Relaxed point defects in SbCNS3F6 (P-1)

Each is one defect in a periodic cell, named by the atoms that it adds and removes. Nearby atoms may have rearranged, and its site needn't be the most stable one. Unless it was free, the lattice is the bulk crystal's, which may come from another functional.

One Sb vacancy (C6F36N6S18Sb5, net moment 2.4 μB), relaxed in r2SCAN+rVV10:
71
Lattice="7.2983 -7.7993 -0.0978 5.8795 1.4152 -9.1113 23.5202 -8.0716 -0.322" pbc="T T T"
C 27.584 -10.189 -8.646
C 14.543 -2.708 -8.569
F 31.779 -13.001 -8.529
S 26.32 -8.965 -8.385
S 20.747 -8.949 -8.405
F 19.225 -5.12 -8.446
C 9.508 -2.348 -8.419
F 13.784 -3.784 -8.149
S 7.99 -1.464 -8.058
F 21.982 -5.99 -7.876
N 15.712 -2.558 -7.851
F 16.652 -5.465 -7.759
N 28.316 -10.61 -7.691
N 10.378 -2.756 -7.571
F 24.071 -7.662 -7.385
F 18.517 -7.343 -7.119
Sb 23.59 -5.885 -6.92
Sb 18.302 -5.49 -6.843
F 25.454 -11.403 -6.644
S 22.967 -10.049 -6.466
S 21.043 -8.782 -6.464
S 26.807 -8.489 -6.503
F 30.51 -11.928 -6.396
F 4.306 0.842 -6.324
S 28.165 -10.071 -6.194
F 32.557 -13.583 -6.066
S 8.104 -1.307 -6.093
F 15.905 -7.588 -5.951
S 10.52 -2.656 -6.005
F 19.945 -5.416 -5.856
F 11.931 -3.516 -5.925
F 14.933 -3.479 -5.605
F 22.789 -6.556 -5.349
F 17.422 -5.717 -5.189
F 24.624 -8.489 -4.401
F 19.156 -8.034 -4.207
F 13.659 -7.711 -4.156
F 11.109 -5.102 -3.872
F 22.125 -9.142 -3.777
F 16.712 -8.9 -3.534
F 4.004 -0.902 -3.512
S 28.265 -13.492 -3.379
S 26.598 -12.251 -3.432
S 8.336 -4.226 -3.372
F 24.096 -10.828 -3.258
F 6.123 -2.46 -3.259
F 18.813 -10.482 -3.172
S 9.782 -5.769 -3.241
S 13.872 -4.491 -3.193
S 15.534 -5.745 -3.021
Sb 23.75 -9.016 -2.805
Sb 18.368 -8.717 -2.631
Sb 12.945 -8.569 -2.623
F 30.668 -14.989 -2.505
F 17.896 -6.933 -2.134
F 12.362 -6.873 -2.009
N 26.46 -11.832 -1.912
F 25.385 -8.867 -1.885
N 21.003 -11.78 -1.792
N 8.236 -3.761 -1.833
F 20.015 -8.524 -1.722
F 14.572 -8.408 -1.701
S 28.603 -13.341 -1.384
F 22.901 -9.559 -1.207
S 9.999 -5.686 -1.238
F 17.592 -9.408 -1.052
C 27.289 -12.233 -1
S 15.864 -5.438 -1.047
F 4.865 -1.629 -1.046
C 21.83 -12.137 -0.873
C 8.9 -4.339 -0.924
